Relaxed crystal structures

TlPaF6 (R-3), relaxed in r2SCAN:
{"group": "R-3", "cell": {"a": 7.722, "c": 8.007}, "sites": [["Pa", "3a", 0, 0, 0], ["Tl", "3b", 0, 0, 0.5], ["F", "18f", 0.1882, 0.2359, 0.1606]]}

TlTaF6 (R-3), relaxed in r2SCAN:
{"group": "R-3", "cell": {"a": 5.546, "c": 17.543}, "sites": [["Ta", "3a", 0, 0, 0], ["Tl", "3b", 0, 0, 0.5], ["F", "18f", 0.2942, 0.2618, 0.0635]]}

TlTaF6 (P312), relaxed in r2SCAN:
{"group": "P312", "cell": {"a": 5.564, "c": 6.063}, "sites": [["Ta", "1a", 0, 0, 0], ["Tl", "1d", "1/3", "2/3", 0.5], ["F", "6l", 0.2793, 0.2775, 0.1838]]}

TlSbF6 (C2), relaxed in r2SCAN:
{"group": "C2", "cell": {"a": 5.168, "b": 11.207, "c": 5.627, "beta": 96.03}, "sites": [["Tl", "2a", 0, 0, 0], ["Sb", "2b", 0, 0.3136, 0.5], ["F", "4c", 0.1182, 0.4347, 0.3001], ["F", "4c", 0.125, 0.1943, 0.3031], ["F", "4c", 0.1776, 0.8157, 0.3055]]}

TlTeF5 (P1), relaxed in r2SCAN:
{"group": "P1", "cell": {"a": 4.526, "b": 5.007, "c": 5.789, "alpha": 89.88, "beta": 90.76, "gamma": 95.68}, "sites": [["Tl", "1a", 0.5, 0.5, 0.5], ["Te", "1a", 1.0725, 1.0711, 0.0162], ["F", "1a", 0.4346, 0.2902, 0.9744], ["F", "1a", 0.9981, 0.3972, 0.1946], ["F", "1a", 0.2917, 0.8309, 0.8308], ["F", "1a", 0.3044, 0.971, 0.292], ["F", "1a", 0.9838, 0.2531, 0.7227]]}

TlTeF5 (Pm), relaxed in PBEsol:
{"group": "Pm", "cell": {"a": 4.781, "b": 6.05, "c": 4.854, "beta": 96.86}, "sites": [["Tl", "1a", 0, 0, 0], ["Te", "1b", 0.3528, 0.5, 0.6482], ["F", "1b", 0.0735, 0.5, 0.8966], ["F", "2c", 0.0954, 0.2663, 0.4749], ["F", "2c", 0.5084, 0.2671, 0.9147]]}

TlPaF6 (P2/m), relaxed in r2SCAN:
{"group": "P2/m", "cell": {"a": 5.522, "b": 4.025, "c": 6.113, "beta": 92.83}, "sites": [["Tl", "1a", 0, 0, 0], ["Pa", "1h", 0.5, 0.5, 0.5], ["F", "2m", 0.29, 0, 0.4467], ["F", "2n", 0.2056, 0.5, 0.7064], ["F", "2n", 0.3261, 0.5, 0.1844]]}

TlPoF5 (P1), relaxed in r2SCAN:
{"group": "P1", "cell": {"a": 4.336, "b": 4.443, "c": 6.614, "alpha": 93.36, "beta": 85.87, "gamma": 102.16}, "sites": [["Tl", "1a", 0.5, 0.5, 0.5], ["Po", "1a", 0.8414, 1.0892, -0.0139], ["F", "1a", 0.7054, 0.5049, 0.9679], ["F", "1a", 1.1231, 0.3904, 0.184], ["F", "1a", 0.3688, 0.9568, 0.8814], ["F", "1a", 0.5637, 1.0121, 0.26], ["F", "1a", 0.9485, 0.1933, 0.6725]]}

TlBF4 (F-43m), relaxed in r2SCAN:
{"group": "F-43m", "cell": {"a": 7.584}, "sites": [["B", "4a", 0, 0, 0], ["Tl", "4d", 0.75, 0.75, 0.75], ["F", "16e", 0.1066, 0.1066, 0.1066]]}
